Relaxed point defects in AgSbS (Pnma)

Each is one defect in a periodic cell, named by the atoms that it adds and removes. Nearby atoms may have rearranged, and its site needn't be the most stable one. Unless it was free, the lattice is the bulk crystal's, which may come from another functional.

One interstitial Sb atom (Ag16S16Sb17, charge -2, atomic moments summing to 0.5 μB), loosely relaxed in r2SCAN+rVV10:
49
Lattice="0 8.4018 -6.1467 0 -8.4018 -6.1467 -12.3576 0 0" pbc="T T T"
S -1.779 0.905 -11.532
Sb -5.842 0.838 -11.297
S -8.18 1.063 -10.529
Sb -12.072 1.246 -10.255
Sb -3.442 2.731 -9.937
Ag -4.192 -3.135 -9.616
Ag -8.38 -1.001 -9.106
Ag -8.682 3.075 -9.086
Sb -0.028 -0.955 -8.419
Sb -0.985 3.043 -8.392
Sb -0.125 -5.173 -8.343
S -4.142 -5.159 -8.051
Ag -3.199 0.922 -8.026
S -4.144 -1.33 -7.844
S -10.593 3.116 -7.554
S -4.306 4.004 -7.472
S -10.245 -5.199 -7.392
S -10.2 -0.938 -7.347
Sb -6.599 3.04 -7.236
Sb -6.466 -1.198 -7.123
Sb -6.345 -5.391 -7.026
Ag -2.233 7.076 -6.587
Ag -2.171 -5.22 -6.468
Ag -1.892 -0.937 -6.493
Ag -10.077 -7.35 -6.068
Ag -10.088 5.011 -6.094
Ag -10.246 -3.054 -6.015
Ag -10.1 1.286 -5.998
Ag -2.545 3.04 -5.984
Sb -6.08 1.006 -5.31
Sb -6.144 5.154 -5.347
S -1.915 -2.995 -5.188
Sb -6.09 -3.219 -5.124
S -2.095 0.94 -4.802
S -2.073 5.295 -4.847
S -8.384 -3.218 -4.312
S -8.299 1.039 -4.261
S -8.377 5.275 -4.278
Sb -12.089 5.299 -4.173
Sb -12.117 1.051 -4.075
Sb -12.149 -3.287 -4.036
Ag -3.822 -2.786 -3.504
Ag -4.173 1.22 -3.374
Ag -8.488 -1.111 -2.942
Ag -8.276 3.18 -2.858
Sb -0.148 -1.115 -2.206
S -4.175 -0.871 -1.948
S -10.296 -1.108 -1.188
Sb -6.466 -1.072 -1.083

One interstitial S atom (Ag16S17Sb16, charge +2), loosely relaxed in r2SCAN+rVV10:
49
Lattice="0 8.4018 -6.1467 0 -8.4018 -6.1467 -12.3576 0 0" pbc="T T T"
S -2.028 1.123 -11.069
Sb -6.224 0.264 -10.653
S -8.588 0.881 -10.43
Sb -12.131 1.08 -10.176
Ag -4.069 -2.978 -9.576
Ag -8.386 3.094 -9.271
Ag -3.531 1.09 -9.064
Ag -8.684 -1.191 -9.013
Sb -0.216 -5.181 -8.262
S -4.001 -5.112 -8.222
Sb -0.271 -0.994 -8.222
Sb -0.142 3.162 -8.183
S -4.081 3.268 -7.957
S -4.104 -1.055 -7.937
S -10.209 3.208 -7.36
S -10.319 -5.18 -7.328
Sb -6.425 3.142 -7.291
S -10.416 -0.992 -7.211
Sb -6.458 -0.872 -7.243
Sb -6.176 -5.114 -7.147
Ag -2.257 -5.24 -6.399
Ag -2.299 7.511 -6.376
Ag -2.165 3.226 -6.269
Ag -10.27 -7.38 -6.214
Ag -2.238 -1.069 -6.237
Ag -10.285 -3.099 -5.928
Ag -10.201 1.17 -5.918
Ag -10.143 5.252 -5.866
Sb -6.015 -2.882 -5.289
Sb -6.073 5.157 -5.294
Sb -6.055 1.141 -5.222
S -5.252 -5.998 -5.053
S -2.09 1.087 -4.966
S -2.07 5.38 -5.013
S -2.143 -3.191 -4.938
S -8.267 -3.13 -4.38
S -8.289 1.031 -4.265
S -8.255 5.106 -4.2
Sb -12.257 -3.163 -4.018
Sb -12.203 1.087 -4.031
Sb -12.201 5.333 -4.044
Ag -4.075 -3.065 -3.281
Ag -4.048 1.096 -3.334
Ag -8.39 -1.109 -2.908
Ag -8.335 3.016 -2.736
Sb -0.252 -1.029 -2.109
S -4.201 -0.965 -1.873
S -10.34 -1.131 -1.229
Sb -6.464 -1.007 -0.971

One interstitial S atom (Ag16S17Sb16, charge -2), relaxed in r2SCAN+rVV10:
49
Lattice="0 8.4018 -6.1467 0 -8.4018 -6.1467 -12.3576 0 0" pbc="T T T"
S -2.143 1.087 -11.153
Sb -6.172 1.323 -11.197
S -8.288 0.126 -10.835
Sb -12.226 1.026 -10.274
Ag -3.945 -2.978 -9.574
Ag -4.04 1.164 -9.485
Ag -8.223 -1.206 -8.754
Ag -8.513 2.645 -8.534
Sb -0.104 -5.256 -8.258
S -3.826 -5.17 -8.288
Sb -0.236 -1.079 -8.316
Sb -0.295 3.093 -8.316
S -3.962 -0.926 -8.128
S -4.136 3.186 -7.972
S -10.203 -5.244 -7.351
S -10.347 -1.147 -7.419
Sb -6.029 -5.195 -7.227
S -10.491 3.056 -7.192
Sb -6.199 -1.136 -7.017
Sb -6.348 3.125 -6.948
Ag -2.155 -5.232 -6.433
Ag -2.204 -1.132 -6.367
Ag -2.204 7.381 -6.388
Ag -2.227 3.089 -6.339
Ag -10.194 -7.327 -5.967
Ag -10.096 5.287 -5.983
Ag -10.086 0.839 -5.936
Ag -10.094 -3.242 -5.819
Sb -5.978 1.004 -5.098
Sb -6.06 5.338 -5.143
Sb -6.121 -3.284 -5.049
S -2.005 0.988 -4.981
S -2.011 5.244 -5.043
S -2.132 -3.194 -4.94
S -8.179 -1.968 -4.864
S -7.832 -5.137 -4.604
S -8.259 1.28 -4.287
S -8.303 5.141 -4.244
Sb -12.205 -3.192 -4.079
Sb -12.129 5.238 -4.093
Sb -12.113 1.018 -4.049
Ag -4.049 -3.133 -3.267
Ag -3.915 0.994 -3.313
Ag -8.239 -0.817 -2.665
Ag -8.161 3.19 -2.672
Sb -0.213 -1.089 -2.146
S -4.075 -1.065 -1.883
S -10.309 -1.072 -1.272
Sb -6.315 -0.865 -0.813

One interstitial S atom (Ag16S17Sb16, charge -4), loosely relaxed in r2SCAN+rVV10:
49
Lattice="0 8.4018 -6.1467 0 -8.4018 -6.1467 -12.3576 0 0" pbc="T T T"
S -8.208 0.064 -11.216
S -1.83 1.13 -10.99
Sb -6.061 1.27 -11.047
Sb -11.584 1.122 -10.097
Ag -4.032 -3 -9.427
Ag -3.72 1.322 -9.449
Ag -8.442 -0.738 -8.819
Ag -9.215 2.029 -8.731
Sb -0.206 -0.913 -8.351
Sb -0.122 -5.208 -8.292
Sb -0.397 3.166 -8.295
S -3.966 -5.225 -8.144
S -4.023 -0.837 -8.128
S -4.324 3.264 -7.938
S -10.23 -5.369 -7.351
S -10.405 -1.296 -7.291
Sb -6.179 -5.305 -7.104
Sb -6.29 -1.101 -7.11
Sb -6.635 3.191 -7.074
S -10.711 3.23 -6.958
Ag -2.146 -5.399 -6.413
Ag -2.22 -1.089 -6.416
Ag -10.381 -7.743 -6.336
Ag -2.368 3.228 -6.323
Ag -2.238 7.539 -6.241
Ag -10.004 0.898 -6.132
Ag -10.244 -3.409 -5.775
Ag -10.07 5.479 -5.835
Sb -6.002 1.078 -5.217
Sb -6.033 -3.237 -5.13
S -2.104 -3.193 -5.07
Sb -6.04 5.26 -5.145
S -8.206 -2.177 -4.982
S -1.979 1.06 -5.027
S -2.097 5.305 -4.927
S -8.26 1.207 -4.299
Sb -12.098 1.048 -4.053
S -8.254 5.248 -4.131
Sb -12.172 5.361 -4.056
Sb -12.268 -3.077 -3.981
S -7.472 -5.212 -3.929
Ag -3.939 1.018 -3.394
Ag -3.92 -3.159 -3.331
Ag -7.915 -0.934 -2.827
Ag -8.216 3.185 -2.72
S -3.881 -1.066 -1.963
Sb -0.187 -0.961 -2.01
S -10.137 -1.398 -1.68
Sb -6.159 -0.882 -0.823

One interstitial S atom (Ag16S17Sb16, charge -1, atomic moments summing to 0.7 μB), loosely relaxed in r2SCAN+rVV10:
49
Lattice="0 8.4018 -6.1467 0 -8.4018 -6.1467 -12.3576 0 0" pbc="T T T"
Sb -6.15 1.273 -11.199
S -2.134 1.054 -11.137
S -8.228 -0.012 -11.003
Sb -12.217 1.02 -10.25
Ag -3.921 -3.011 -9.46
Ag -4.032 1.147 -9.459
Ag -8.233 -1.198 -8.84
Ag -8.543 3.186 -8.444
Sb -0.094 -5.274 -8.254
Sb -0.21 -1.074 -8.284
Sb -0.316 3.112 -8.321
S -3.846 -5.207 -8.22
S -4.003 -0.922 -8.088
S -4.113 3.195 -7.99
S -10.301 -1.112 -7.432
S -10.203 -5.272 -7.324
Sb -6.075 -5.23 -7.247
S -10.541 3.105 -7.141
Sb -6.253 -1.143 -7.023
Sb -6.306 3.189 -6.935
Ag -2.121 -5.27 -6.398
Ag -2.204 -1.054 -6.365
Ag -2.208 7.34 -6.365
Ag -2.22 3.131 -6.328
Ag -10.097 5.343 -5.975
Ag -10.201 -7.361 -5.94
Ag -10.154 -3.229 -5.885
Ag -10.11 0.867 -5.933
Sb -6.137 -3.342 -5.052
Sb -6.005 1 -5.118
Sb -6.009 5.353 -5.091
S -2.123 -3.176 -5.005
S -2.038 1.032 -4.968
S -2.02 5.242 -4.982
S -8.209 -2.05 -4.891
S -7.795 -5.231 -4.56
S -8.275 1.228 -4.281
S -8.285 5.094 -4.274
Sb -12.214 -3.178 -4.096
Sb -12.136 1.01 -4.063
Sb -12.12 5.247 -4.069
Ag -4.009 -3.157 -3.322
Ag -3.951 1.002 -3.3
Ag -8.215 -0.88 -2.71
Ag -8.206 3.161 -2.703
Sb -0.218 -1.089 -2.136
S -4.02 -1.099 -1.932
S -10.297 -1.061 -1.314
Sb -6.275 -0.923 -0.868

Ag in place of one Sb atom (Ag17S16Sb15, charge -2), loosely relaxed in r2SCAN+rVV10:
48
Lattice="0 8.4018 -6.1467 0 -8.4018 -6.1467 -12.3576 0 0" pbc="T T T"
S -2.816 1.061 -11.396
Sb -5.801 1.05 -11.119
S -8.289 1.047 -10.603
Ag -0.752 1.01 -10.055
Ag -4.026 -3.024 -9.516
Ag -8.377 -0.941 -9.075
Ag -8.384 3.036 -9.084
Ag -3.537 1.073 -8.978
Sb -0.123 -0.989 -8.361
Sb -0.1 3.042 -8.405
Sb -0.21 -5.24 -8.27
S -4.124 -5.162 -8.131
S -4.026 -1.114 -7.862
S -4.035 3.24 -7.851
S -10.217 -1.014 -7.381
S -10.214 3.104 -7.378
S -10.311 -5.109 -7.334
Sb -6.365 -1.037 -7.158
Sb -6.376 3.143 -7.151
Sb -6.286 -5.357 -7.054
Ag -9.728 -7.332 -6.461
Ag -2.182 -5.241 -6.42
Ag -1.933 -1.13 -6.362
Ag -1.903 3.175 -6.409
Ag -2.205 7.336 -6.376
Ag -10.188 1.044 -5.917
Ag -10.19 5.106 -5.856
Ag -10.208 -3.003 -5.839
Sb -6.038 -3.141 -5.207
Sb -6.021 1.057 -5.169
Sb -6.032 5.258 -5.217
S -2.052 1.037 -4.954
S -2.082 -3.214 -4.905
S -2.073 5.266 -4.937
S -8.265 -3.143 -4.226
S -8.275 1.046 -4.239
S -8.256 5.246 -4.225
Sb -12.188 -3.15 -3.982
Sb -12.165 1.039 -4.003
Sb -12.181 5.266 -4.007
Ag -4.045 -3.239 -3.347
Ag -3.966 1.072 -3.302
Ag -8.359 -1.047 -2.76
Ag -8.329 3.141 -2.767
Sb -0.225 -1.049 -2.095
S -4.118 -1.099 -1.979
S -10.322 -1.168 -1.163
Sb -6.292 -0.934 -0.92

Ag in place of one Sb atom (Ag17S16Sb15, charge -4), relaxed in r2SCAN+rVV10:
48
Lattice="0 8.4018 -6.1467 0 -8.4018 -6.1467 -12.3576 0 0" pbc="T T T"
S -1.625 1.001 -11.187
Sb -6.099 1.145 -11.077
S -9.324 0.956 -10.409
Ag -11.75 1.005 -10.175
Sb -12.243 -2.942 -10.104
Ag -3.698 1.072 -9.878
Ag -4 -2.985 -9.421
Ag -8.421 2.869 -9.102
Ag -8.483 -0.882 -8.969
Sb -0.283 -5.136 -8.323
Sb -0.066 -0.842 -8.18
Sb -0.008 2.886 -8.204
S -4.073 -5.157 -8.092
S -4.033 -0.894 -8.008
S -4.047 3.068 -8
S -10.331 -5.103 -7.494
Sb -6.351 -1.005 -7.22
S -10.145 3.233 -7.176
Sb -6.37 3.166 -7.229
S -10.224 -1.171 -7.107
Sb -6.287 -5.358 -7.012
Ag -10.276 -7.358 -6.528
Ag -2.25 -5.438 -6.365
Ag -2.06 -1.223 -6.406
Ag -2.016 3.255 -6.443
Ag -2.246 7.47 -6.439
Ag -10.188 1.05 -5.863
Ag -10.214 -3.278 -5.694
Ag -10.23 5.32 -5.75
Sb -5.953 -3.11 -5.232
Sb -6.018 1.083 -5.223
Sb -5.993 5.278 -5.217
S -2.128 1.033 -4.992
S -2.116 5.344 -4.955
S -2.142 -3.285 -4.909
S -8.164 -3.225 -4.203
S -8.236 1.044 -4.214
S -8.205 5.305 -4.201
Sb -12.251 1.075 -4.016
Sb -12.252 -3.38 -3.94
Ag -4.004 1.096 -3.296
Ag -4.01 -3.198 -3.209
Ag -8.268 -1.104 -2.802
Ag -8.246 3.179 -2.793
Sb -0.292 -1.149 -2.226
S -4.184 -1.033 -1.906
S -10.359 -1.216 -1.365
Sb -6.385 -0.847 -0.799

Ag in place of one Sb atom (Ag17S16Sb15, charge -1, atomic moments summing to 0.6 μB), relaxed in r2SCAN+rVV10:
48
Lattice="0 8.4018 -6.1467 0 -8.4018 -6.1467 -12.3576 0 0" pbc="T T T"
S -2.694 1.041 -11.431
Sb -5.868 1.053 -11.147
S -8.303 1.056 -10.569
Ag -0.823 1.041 -9.93
Ag -4.023 -3.059 -9.502
Ag -8.346 -0.983 -9.09
Ag -3.723 1.058 -9.102
Ag -8.367 3.088 -9.082
Sb -0.18 -5.208 -8.268
Sb -0.126 -0.97 -8.272
Sb -0.127 3.059 -8.277
S -4.1 -5.18 -8.12
S -4.036 -1.108 -7.893
S -4.034 3.223 -7.903
S -10.203 -0.992 -7.386
S -10.214 3.099 -7.37
S -10.283 -5.111 -7.341
Sb -6.358 3.146 -7.154
Sb -6.279 -5.334 -7.071
Sb -6.359 -1.043 -7.148
Ag -9.693 -7.333 -6.474
Ag -2.174 -5.232 -6.425
Ag -2.19 7.302 -6.409
Ag -2.01 -1.115 -6.325
Ag -2.018 3.167 -6.325
Ag -10.192 -3.009 -5.884
Ag -10.174 1.048 -5.904
Ag -10.179 5.127 -5.885
Sb -6.033 -3.139 -5.199
Sb -6.018 1.056 -5.179
Sb -6.019 5.245 -5.211
S -2.07 -3.216 -4.917
S -2.069 1.031 -4.927
S -2.065 5.279 -4.929
S -8.27 -3.126 -4.239
S -8.266 1.046 -4.242
S -8.252 5.231 -4.244
Sb -12.17 -3.219 -4.011
Sb -12.166 1.044 -4.013
Sb -12.166 5.322 -4.02
Ag -4.031 -3.213 -3.355
Ag -3.996 1.067 -3.295
Ag -8.333 -1.039 -2.77
Ag -8.314 3.137 -2.783
Sb -0.191 -1.092 -2.109
S -4.106 -1.097 -1.976
S -10.294 -1.163 -1.173
Sb -6.285 -0.965 -0.927

Ag in place of one Sb atom (Ag17S16Sb15, charge -3, atomic moments summing to 0.6 μB), loosely relaxed in r2SCAN+rVV10:
48
Lattice="0 8.4018 -6.1467 0 -8.4018 -6.1467 -12.3576 0 0" pbc="T T T"
Sb -6.235 1.095 -11.078
S -1.773 1 -11.042
S -9.341 1.006 -10.307
Ag -11.799 1.039 -10.225
Ag -3.862 1.112 -9.755
Ag -3.977 -3.072 -9.411
Ag -8.397 2.954 -9.071
Ag -8.459 -0.93 -8.995
Sb -0.279 -5.205 -8.282
Sb -0.043 -0.885 -8.293
Sb -0.006 2.967 -8.296
S -4.079 -5.216 -8.026
S -4.055 -0.95 -8.035
S -4.052 3.113 -8.02
S -10.319 -5.112 -7.474
S -10.228 -1.157 -7.16
Sb -6.352 -1.031 -7.216
Sb -6.355 3.155 -7.207
S -10.176 3.251 -7.203
Sb -6.318 -5.35 -7.016
Ag -10.133 -7.353 -6.483
Ag -2.036 -1.151 -6.473
Ag -2.002 3.202 -6.476
Ag -2.201 7.453 -6.353
Ag -2.238 -5.435 -6.286
Ag -10.179 1.059 -5.921
Ag -10.198 -3.239 -5.73
Ag -10.218 5.308 -5.747
Sb -5.962 -3.116 -5.219
Sb -6.008 1.061 -5.22
Sb -5.975 5.255 -5.213
S -2.123 -3.211 -4.958
S -2.111 1.033 -5.005
S -2.11 5.277 -4.973
S -8.177 -3.201 -4.212
S -8.244 1.044 -4.247
S -8.196 5.292 -4.218
Sb -12.241 -3.264 -3.976
Sb -12.229 1.071 -4.039
Sb -12.242 5.343 -3.965
Ag -3.995 1.08 -3.306
Ag -3.984 -3.152 -3.241
Ag -8.285 -1.074 -2.806
Ag -8.261 3.166 -2.812
Sb -0.277 -1.093 -2.184
S -4.123 -1.021 -1.864
S -10.342 -1.197 -1.323
Sb -6.355 -0.904 -0.842

Ag in place of one S atom (Ag17S15Sb16, charge +1), loosely relaxed in r2SCAN+rVV10:
48
Lattice="0 8.4018 -6.1467 0 -8.4018 -6.1467 -12.3576 0 0" pbc="T T T"
S -1.923 1.051 -11.215
Sb -6.367 1.044 -11.103
Sb -12.141 1.046 -10.087
Ag -8.842 1.066 -9.883
Ag -3.976 1.059 -9.671
Ag -4.033 -3.235 -9.37
Ag -8.332 -1.549 -8.873
Ag -8.316 3.663 -8.848
Sb -0.214 -5.211 -8.225
Sb -0.156 -1.1 -8.224
Sb -0.155 3.187 -8.229
S -3.997 -1.008 -8.124
S -4 3.119 -8.116
S -4.19 -5.302 -7.944
S -10.204 -0.903 -7.423
S -10.204 3.022 -7.426
S -10.287 -5.196 -7.319
Sb -6.234 -1.032 -7.192
Sb -6.234 3.131 -7.167
Sb -6.44 -5.318 -6.998
Ag -2.259 -5.208 -6.351
Ag -2.193 -1.04 -6.364
Ag -2.192 3.139 -6.359
Ag -2.262 7.314 -6.357
Ag -10.418 -7.351 -6.059
Ag -10.241 -3.023 -6
Ag -10.229 5.142 -6.001
Ag -10.227 1.063 -5.8
Sb -5.983 -3.122 -5.204
Sb -5.978 1.042 -5.19
Sb -5.983 5.226 -5.188
S -2.135 -3.125 -4.912
S -2.128 1.048 -4.926
S -2.13 5.229 -4.918
S -8.287 -2.999 -4.398
S -8.286 5.074 -4.385
S -8.233 1.034 -4.292
Sb -12.208 -3.134 -4.082
Sb -12.204 5.233 -4.084
Sb -12.241 1.058 -4.001
Ag -4.029 1.042 -3.258
Ag -4.04 -3.06 -3.222
Ag -8.34 -1.013 -2.794
Ag -8.341 3.073 -2.795
Sb -0.223 -1.082 -2.092
S -4.203 -1.004 -1.788
S -10.299 -1.097 -1.181
Sb -6.454 -0.991 -0.843

Ag in place of one S atom (Ag17S15Sb16, charge -1), relaxed in r2SCAN+rVV10:
48
Lattice="0 8.4018 -6.1467 0 -8.4018 -6.1467 -12.3576 0 0" pbc="T T T"
Sb -6.232 1.076 -11.218
S -2.009 1.016 -10.836
Ag -8.835 1.069 -10.411
Sb -11.603 1.02 -10.314
Ag -4.092 1.117 -9.553
Ag -3.93 -3.118 -9.454
Ag -8.482 -1.182 -8.806
Ag -8.446 3.332 -8.795
Sb -0.112 -0.914 -8.392
Sb -0.117 2.958 -8.408
Sb -0.222 -5.257 -8.118
S -4.082 -0.999 -8.056
S -4.014 -5.229 -8.044
S -4.083 3.181 -8.032
S -10.188 -5.09 -7.474
S -10.359 -1.132 -7.175
S -10.353 3.196 -7.21
Sb -6.291 -5.318 -7.121
Sb -6.321 -1.049 -7.133
Sb -6.315 3.181 -7.093
Ag -10.471 -7.363 -6.665
Ag -2.124 -1.061 -6.468
Ag -2.101 3.124 -6.462
Ag -2.309 -5.514 -6.225
Ag -2.226 7.527 -6.243
Ag -10.218 1.04 -5.893
Ag -10.206 -3.217 -5.773
Ag -10.233 5.269 -5.795
Sb -5.932 -3.18 -5.213
Sb -5.972 1.049 -5.171
Sb -5.956 5.327 -5.179
S -2.094 -3.167 -5.05
S -2.052 1.032 -4.991
S -2.071 5.226 -5.032
S -8.195 -3.212 -4.282
S -8.248 1.056 -4.293
S -8.229 5.339 -4.284
Sb -12.251 -3.162 -4.024
Sb -12.208 1.046 -3.964
Sb -12.237 5.202 -3.986
Ag -3.93 -3.105 -3.304
Ag -3.945 1.059 -3.302
Ag -8.23 -1.067 -2.898
Ag -8.222 3.189 -2.912
Sb -0.23 -1.102 -2.033
S -4.036 -1.028 -1.858
S -10.219 -1.237 -1.336
Sb -6.315 -0.96 -0.953

Ag in place of one S atom (Ag17S15Sb16, charge -3), relaxed in r2SCAN+rVV10:
48
Lattice="0 8.4018 -6.1467 0 -8.4018 -6.1467 -12.3576 0 0" pbc="T T T"
S -2.283 0.928 -10.914
Sb -6.649 1.348 -10.465
Sb -11.962 1.034 -10.304
Ag -9.279 1.067 -10.324
Ag -4.184 1.131 -9.417
Ag -3.997 -3.223 -9.271
Ag -8.134 3.23 -9.001
Ag -8.328 -1.128 -8.941
Sb -0.123 -1.016 -8.371
Sb -0.051 3.08 -8.348
Sb -0.198 -5.327 -8.149
S -4.234 -5.392 -8.009
S -4.036 -1.036 -7.968
S -4.033 3.232 -7.932
S -10.165 -5.115 -7.487
S -10.168 3.252 -7.369
S -10.276 -1.025 -7.317
Sb -6.3 -1.009 -7.111
Sb -6.266 3.463 -6.989
Sb -6.465 -5.725 -6.895
Ag -10.786 -7.347 -6.576
Ag -2.395 -5.616 -6.366
Ag -2.076 -1.119 -6.387
Ag -2.027 3.227 -6.423
Ag -2.372 7.437 -6.349
Ag -10.184 -3.124 -5.912
Ag -10.131 1.151 -5.944
Ag -10.115 5.328 -5.847
Sb -6.063 -3.273 -5.346
Sb -5.969 1.148 -5.21
Sb -5.818 5.656 -5.162
S -2.015 -3.308 -5.127
S -1.988 1.051 -5.039
S -2.099 5.244 -4.888
S -8.262 -3.05 -4.319
S -8.213 0.997 -4.281
S -8.104 5.275 -4.303
Sb -12.19 -3.135 -4.071
Sb -12.154 1.005 -3.992
Sb -12.177 5.161 -4.028
Ag -4.01 -3.374 -3.576
Ag -3.9 0.975 -3.361
Ag -8.162 3.143 -2.913
Ag -7.983 -1.142 -2.688
S -3.887 -1.259 -2.171
Sb -0.191 -1.089 -2
S -10.143 -1.151 -1.366
Sb -6.001 -0.613 -1.011

Ag in place of one S atom (Ag17S15Sb16, charge -2, atomic moments summing to 0.5 μB), relaxed in r2SCAN+rVV10:
48
Lattice="0 8.4018 -6.1467 0 -8.4018 -6.1467 -12.3576 0 0" pbc="T T T"
Sb -6.256 1.117 -11.164
S -2.037 0.998 -10.797
Ag -8.853 1.032 -10.432
Sb -11.594 1.044 -10.327
Ag -4.118 1.116 -9.514
Ag -3.945 -3.088 -9.421
Ag -8.403 3.292 -8.876
Ag -8.465 -1.195 -8.835
Sb -0.112 -0.903 -8.415
Sb -0.097 2.96 -8.356
Sb -0.208 -5.293 -8.096
S -3.981 -5.227 -8.053
S -4.107 -0.99 -8.016
S -4.08 3.182 -7.99
S -10.159 -5.089 -7.501
S -10.356 -1.125 -7.2
S -10.293 3.209 -7.233
Sb -6.267 -5.328 -7.132
Sb -6.355 -1.039 -7.097
Sb -6.34 3.202 -7.092
Ag -10.491 -7.362 -6.677
Ag -2.117 -1.057 -6.475
Ag -2.096 3.155 -6.429
Ag -2.313 -5.538 -6.202
Ag -2.248 7.535 -6.239
Ag -10.21 1.047 -5.919
Ag -10.229 -3.214 -5.795
Ag -10.231 5.273 -5.8
Sb -5.931 -3.202 -5.216
Sb -5.986 1.079 -5.161
Sb -5.924 5.364 -5.187
S -2.09 -3.174 -5.073
S -2.072 1.032 -4.993
S -2.076 5.248 -4.999
S -8.211 -3.187 -4.315
S -8.264 1.037 -4.282
S -8.212 5.319 -4.311
Sb -12.256 -3.181 -4.012
Sb -12.212 1.059 -3.994
Sb -12.231 5.182 -3.976
Ag -3.915 -3.155 -3.313
Ag -3.95 1.037 -3.28
Ag -8.23 -1.086 -2.881
Ag -8.175 3.195 -2.934
Sb -0.256 -1.087 -2.053
S -4.036 -1.071 -1.876
S -10.242 -1.246 -1.351
Sb -6.312 -0.909 -0.946

Sb in place of one Ag atom (Ag15S16Sb17, charge +2), loosely relaxed in r2SCAN+rVV10:
48
Lattice="0 8.4018 -6.1467 0 -8.4018 -6.1467 -12.3576 0 0" pbc="T T T"
Sb -5.998 1.056 -11.354
S -2.023 1.046 -11.137
S -8.303 1.023 -10.399
Sb -12.271 1.033 -9.961
Ag -3.953 1.054 -9.506
Ag -4.001 -3.152 -9.418
Ag -8.37 -1.151 -8.957
Ag -8.38 3.191 -8.974
Sb -0.238 -5.256 -8.283
Sb -0.224 3.25 -8.15
Sb -0.215 -1.165 -8.134
S -4.097 -1.031 -8.066
S -4.097 3.141 -8.067
S -4.067 -5.253 -8.012
S -10.26 -5.012 -7.488
S -10.272 -1.007 -7.342
S -10.29 3.168 -7.339
Sb -6.329 -5.22 -7.131
Sb -6.34 -1.016 -7.127
Sb -6.345 3.12 -7.14
Ag -2.181 7.311 -6.354
Ag -2.188 -5.211 -6.329
Ag -2.287 -1.059 -6.332
Ag -2.287 3.141 -6.324
Sb -10.146 -7.324 -6.086
Ag -10.159 -3.037 -5.871
Ag -10.157 1.081 -5.93
Ag -10.159 5.194 -5.865
Sb -5.98 -3.125 -5.19
Sb -5.979 1.059 -5.168
Sb -5.966 5.227 -5.202
S -2.121 -3.139 -4.92
S -2.099 1.041 -4.95
S -2.115 5.243 -4.945
S -8.241 -3.176 -4.28
S -8.256 1.046 -4.296
S -8.223 5.247 -4.287
Sb -12.209 -3.154 -4.057
Sb -12.184 1.051 -4.084
Sb -12.213 5.251 -4.054
Ag -4.02 -3.13 -3.262
Ag -3.983 1.068 -3.286
Ag -8.252 -1.055 -2.919
Ag -8.276 3.133 -2.9
Sb -0.211 -1.044 -2.129
S -4.063 -1.023 -1.877
S -10.219 -1.202 -1.304
Sb -6.32 -1.074 -0.983

Sb in place of one Ag atom (Ag15S16Sb17, charge -2), loosely relaxed in r2SCAN+rVV10:
48
Lattice="0 8.4018 -6.1467 0 -8.4018 -6.1467 -12.3576 0 0" pbc="T T T"
Sb -5.957 1.059 -11.25
S -1.823 0.92 -11.035
S -8.214 0.983 -10.379
Sb -11.791 0.843 -10.307
Ag -3.94 -3.246 -9.49
Ag -3.804 0.974 -9.45
Ag -8.402 -1.141 -9.004
Ag -8.368 3.062 -9.005
Sb -0.071 2.909 -8.34
Sb -0.167 -1.084 -8.232
S -4.134 -1.142 -8.06
S -4.061 3.121 -8.078
Sb -0.073 -5.591 -8.033
S -4.062 -5.258 -7.947
S -10.285 -4.158 -7.543
S -10.261 -0.769 -7.337
S -10.24 3.289 -7.339
Sb -6.322 3.123 -7.151
Sb -6.366 -5.272 -7.103
Sb -6.39 -1.065 -7.122
Sb -10.116 -6.84 -7.032
Ag -2.118 3.031 -6.455
Ag -2.196 -1.238 -6.444
Ag -2.178 -5.415 -6.286
Ag -2.15 7.238 -6.294
Ag -10.285 1.26 -5.822
Ag -10.402 5.279 -5.725
Ag -10.048 -2.603 -5.596
Sb -5.963 -3.147 -5.17
Sb -6.018 1.053 -5.17
Sb -5.962 5.238 -5.208
S -2.275 0.884 -5.085
S -2.057 5.102 -4.998
S -2.116 -3.265 -4.948
S -8.247 5.264 -4.389
S -8.296 1.113 -4.271
Sb -12.203 -3.28 -4.052
S -8.151 -3.095 -4.095
Sb -0.017 0.99 -4.108
Sb -12.23 5.024 -3.8
Ag -4.003 1.097 -3.274
Ag -3.972 -3.111 -3.246
Ag -8.396 -0.925 -2.752
Ag -8.413 3.234 -2.841
Sb -0.288 -1.188 -2.176
S -4.058 -1.013 -1.839
S -10.409 -1.204 -1.214
Sb -6.32 -1.017 -0.933

Sb in place of one Ag atom (Ag15S16Sb17, charge +1, atomic moments summing to 0.5 μB), relaxed in r2SCAN+rVV10:
48
Lattice="0 8.4018 -6.1467 0 -8.4018 -6.1467 -12.3576 0 0" pbc="T T T"
Sb -5.99 1.054 -11.3
S -1.96 1.048 -11.095
S -8.285 1.034 -10.344
Sb -12.073 1.043 -10.125
Ag -3.911 1.056 -9.491
Ag -4.006 -3.155 -9.395
Ag -8.398 3.181 -8.955
Ag -8.401 -1.126 -8.945
Sb -0.263 -5.242 -8.268
Sb -0.212 -1.049 -8.183
Sb -0.209 3.146 -8.193
S -4.089 -5.269 -8.012
S -4.091 -1.029 -8.037
S -4.088 3.142 -8.041
S -10.298 -4.918 -7.518
S -10.291 -1.02 -7.316
S -10.292 3.168 -7.318
Sb -6.343 -5.236 -7.105
Sb -6.348 -1.047 -7.129
Sb -6.345 3.145 -7.134
Sb -9.769 -7.329 -6.434
Ag -2.215 -5.259 -6.33
Ag -2.249 -1.064 -6.33
Ag -2.246 3.151 -6.333
Ag -2.2 7.356 -6.337
Ag -10.179 1.078 -5.92
Ag -10.217 -3.03 -5.809
Ag -10.228 5.176 -5.804
Sb -5.976 -3.137 -5.167
Sb -6.001 1.054 -5.181
Sb -5.974 5.242 -5.176
S -2.152 5.258 -4.955
S -2.154 -3.162 -4.941
S -2.103 1.045 -4.943
S -8.248 -3.181 -4.282
S -8.267 1.046 -4.279
S -8.242 5.259 -4.288
Sb -12.196 1.054 -4.062
Sb -12.262 -3.168 -4.031
Sb -12.267 5.272 -4.023
Ag -4.01 1.06 -3.306
Ag -4.011 -3.123 -3.237
Ag -8.267 -1.062 -2.907
Ag -8.284 3.143 -2.895
Sb -0.252 -1.057 -2.126
S -4.086 -1.011 -1.857
S -10.282 -1.323 -1.356
Sb -6.342 -1.059 -0.959
